Relaxed surfaces of Na2PbIn2O6 (C2/m)

Miller indices refer to the conventional cell with roughly a = 5.7 Å, b = 9.8 Å, c = 5.8 Å, beta = 109.3°. A slab's termination, or an adsorbate's site, needn't be the most stable one. Unless it was free, the lattice is the bulk crystal's, which may come from another functional.

A (001) slab (4 In, 4 Na, 12 O and 2 Pb atoms), relaxed in r2SCAN:
22
Lattice="5.6542 0 0 -2.8175 4.9022 0 0 0 25.8826" pbc="T T F"
Na 4.207 0.865 7.697
O 3.313 2.432 9.049
O 0.494 4.141 9.033
O 0.422 0.839 9.056
In 2.317 0.833 10.177
In -0.46 2.475 10.177
Pb 2.369 4.096 10.174
O 4.183 0.829 11.314
O 1.431 2.509 11.314
O -1.39 4.062 11.303
Na 3.325 2.423 12.941
Na 0.463 4.123 12.942
O 2.422 0.815 14.568
O -0.476 2.485 14.579
O 2.357 4.037 14.568
In 4.288 0.811 15.705
Pb 1.419 2.45 15.708
In -1.407 4.071 15.706
O 0.529 0.805 16.827
O 3.294 2.405 16.85
O 0.475 4.114 16.834
Na 2.399 0.779 18.186

A (001) slab (4 In, 4 Na, 12 O and 2 Pb atoms), relaxed in r2SCAN with the first 8 atoms held:
22
Lattice="5.6542 0 0 -2.8175 4.9022 0 0 0 24.2546" pbc="T T F"
In 2.342 0.829 10.176
In -0.448 2.444 10.176
Pb 2.365 4.088 10.176
O 4.196 0.817 11.313
O 1.441 2.491 11.303
O -1.382 4.045 11.313
Na 3.343 2.434 12.941
Na 0.445 4.112 12.941
Na 4.232 0.826 7.597
Na -1.392 4.081 7.597
O 0.46 0.794 8.947
O 3.369 2.445 8.938
O 0.441 4.139 8.938
O 2.418 0.825 14.39
O -0.49 2.508 14.39
O 2.33 4.027 14.379
In 4.254 0.818 15.608
Pb 1.416 2.446 15.64
In -1.411 4.096 15.608
O 0.468 0.809 16.574
O 3.318 2.454 16.6
O 0.474 4.099 16.6

A (10-1) slab (10 In, 10 Na, 30 O and 5 Pb atoms), relaxed in r2SCAN:
55
Lattice="6.7004 0 0 0 9.7878 0 0 0 24.5286" pbc="T T F"
O 1.955 0 7.244
Na 0.003 1.801 7.476
O 1.881 3.228 7.538
O 1.881 6.56 7.538
Na 0.003 7.987 7.476
Pb 3.212 4.894 7.616
O 4.825 0 7.725
In 3.212 1.587 7.718
O 4.679 3.209 7.691
O 4.679 6.578 7.691
In 3.212 8.201 7.718
O 3.447 4.894 9.774
Pb 5.026 0 9.886
O 3.506 1.641 9.874
In 4.924 3.29 9.924
In 4.924 6.498 9.924
O 3.506 8.147 9.874
O 6.42 1.701 10.012
Na 1.594 3.239 9.981
Na 1.594 6.548 9.981
O 6.42 8.087 10.012
O 6.422 4.894 10.101
O 5.09 0 12.058
O 5.093 3.221 12.147
O 5.093 6.567 12.147
Na 3.197 1.626 12.264
In 6.547 1.618 12.264
Pb 6.547 4.894 12.264
Na 3.197 8.162 12.264
In 6.547 8.17 12.264
O 1.3 3.221 12.382
O 1.3 6.567 12.382
O 1.303 0 12.471
O 6.672 4.894 14.427
O 6.674 1.701 14.516
Na 4.799 3.239 14.548
Na 4.799 6.548 14.548
O 6.674 8.087 14.516
Pb 1.367 0 14.643
In 1.469 3.29 14.605
In 1.469 6.498 14.605
O 2.887 1.641 14.655
O 2.887 8.147 14.655
O 2.946 4.894 14.755
O 1.568 0 16.804
In 3.181 1.587 16.81
O 1.714 3.209 16.838
O 1.714 6.578 16.838
In 3.181 8.201 16.81
Pb 3.181 4.894 16.912
O 4.512 3.228 16.991
O 4.512 6.56 16.991
Na 6.39 1.801 17.053
Na 6.39 7.987 17.053
O 4.438 0 17.285

A (131) slab (10 In, 10 Na, 30 O and 5 Pb atoms), relaxed in r2SCAN:
55
Lattice="7.4463 0 0 3.1464 8.8112 0 0 0 24.5235" pbc="T T F"
O 6.787 2.395 7.231
Na 1.809 1.602 7.51
Na 7.775 4.87 7.453
O 5.424 5.319 7.531
O 3.883 8.353 7.508
In 6.275 0.347 7.657
O 4.255 1.213 7.742
Pb 4.921 3.287 7.704
O 2.831 4.112 7.669
In 3.537 6.297 7.676
O 8.881 6.991 7.717
O 3.28 6.125 9.809
O 6.112 0.227 9.851
In 4.089 1.071 9.926
O 4.648 3.235 9.86
In 2.61 4.011 9.887
Pb 8.665 6.956 9.919
Na 4.232 8.447 9.938
O 2.072 1.873 10.018
O 8.053 4.879 10.023
Na 5.618 5.506 10.028
O 6.595 7.763 10.107
O 3.988 1.041 12.095
O 2.527 3.914 12.114
O 8.513 6.929 12.132
Na 4.962 3.311 12.233
In 7.963 4.782 12.236
Na 6.353 0.391 12.29
Pb 1.934 1.851 12.262
In 6.498 7.732 12.287
O 7.327 2.661 12.428
O 5.948 5.585 12.391
O 4.488 8.6 12.41
O 7.867 4.751 14.417
O 1.797 1.83 14.505
Na 8.843 7.008 14.496
O 6.409 7.635 14.501
In 7.226 2.632 14.598
Na 2.783 4.067 14.585
Pb 5.796 5.558 14.604
In 4.405 8.503 14.636
O 6.667 0.468 14.663
O 5.204 3.475 14.673
O 3.735 6.389 14.714
Pb 6.394 0.416 16.819
O 7.06 2.49 16.782
O 5.58 5.523 16.807
In 3.479 6.217 16.847
In 5.041 3.356 16.866
O 4.184 8.402 16.854
Na 2.06 2.101 17.013
O 3.132 4.161 17.015
O 9.038 7.195 16.993
Na 6.687 7.644 17.07
O 4.528 1.308 17.293
